Relaxed surfaces of In3Se4 (R-3m)

Miller indices refer to the conventional cell with roughly a = 4.0 Å, c = 39.1 Å. A slab's termination, or an adsorbate's site, needn't be the most stable one. Unless it was free, the lattice is the bulk crystal's, which may come from another functional.

A (0001) slab (In3Se4), relaxed in r2SCAN:
7
Lattice="4.0166 0 0 -2.0083 3.4785 0 0 0 24.0799" pbc="T T F"
Se 0 0 7.151
In 0 2.319 8.447
Se 2.008 1.159 10.4
In 0 0 12.04
Se 0 2.319 13.68
In 2.008 1.159 15.633
Se 0 0 16.929
